Relaxed structures from a DFT study of the aqueous cleavage of the Ge-S bond of Ge(OH)3-SGeH3 (a cluster model of sulfur-passivated germanium) by OH⁻; 3 further explicit waters

They can include metastable forms and fragments. Learned potentials proposed many of the starting structures.

The reactants' complex (2 Ge, 13 H, 7 O and 1 S atoms, charge -1, singlet), relaxed in B3LYP-D4 in a continuum of water:
23
pbc="F F F"
O 0.559 2.383 -1.613
Ge -0.147 0.816 -1.083
O 1.012 -0.313 -0.468
O -0.902 0.299 -2.632
S -1.761 1.311 0.41
Ge -1.557 -0.433 1.833
O -1.833 -2.276 -2.198
O 0.412 -2.829 -0.76
O 2.033 3.284 0.558
O 2.408 0.738 1.465
H 1.079 2.781 -0.872
H -2.576 -2.234 -1.578
H -1.29 -0.606 -2.533
H -1.718 -1.755 1.068
H -2.713 -0.226 2.826
H -0.201 -0.37 2.553
H -1.055 -2.552 -1.645
H 0.657 -1.853 -0.615
H 0.178 -3.162 0.119
H 2.177 2.391 0.97
H 1.458 3.757 1.179
H 1.919 0.556 2.282
H 1.862 0.292 0.734

The products' complex (2 Ge, 13 H, 7 O and 1 S atoms, charge -1, singlet), relaxed in B3LYP-D4 in a continuum of water:
23
pbc="F F F"
O 1.454 0.298 -1.124
Ge 0.2 1.528 -1.382
O -0.652 1.92 0.122
O 0.985 2.966 -2.084
S 0.186 -2.359 0.046
Ge -1.614 -1.583 1.068
O -1.151 -1.627 -2.775
O 0.972 1.651 2.263
O 2.01 -0.881 2.234
O -0.984 1.079 -2.614
H 1.063 -0.531 -0.726
H -0.064 1.818 0.92
H 1.488 3.47 -1.423
H -1.251 -0.627 2.23
H -2.446 -2.745 1.671
H -2.539 -0.812 0.095
H -2.065 -1.949 -2.732
H 1.35 0.734 2.273
H 0.477 1.728 3.093
H 2.917 -0.863 1.891
H 1.496 -1.387 1.554
H -0.743 -1.919 -1.918
H -1.087 0.091 -2.682

An intermediate (2 Ge, 13 H, 7 O and 1 S atoms, charge -1, singlet), relaxed in B3LYP-D4 in a continuum of water:
23
pbc="F F F"
O -3.276 0.164 0.187
Ge -1.458 0.258 0.021
O -1.562 -0.965 -1.413
O -0.609 1.438 -1.113
S -0.228 -1.068 1.421
Ge 0.23 -2.908 0.204
O 1.783 0.445 -1.971
O 1.039 2.783 1.705
O -1.443 1.659 1.319
O 2.566 0.573 0.708
H 1.635 -0.504 -2.103
H -0.765 -0.925 -1.961
H -0.401 2.263 -0.647
H 1.148 -3.731 1.131
H -1.05 -3.699 -0.106
H 0.986 -2.527 -1.08
H 0.891 0.802 -1.724
H 0.14 2.381 1.623
H 1.637 2.094 1.346
H -1.918 1.403 2.123
H 2.416 0.559 -0.267
H -3.616 -0.488 -0.445
H 1.853 -0.008 1.042
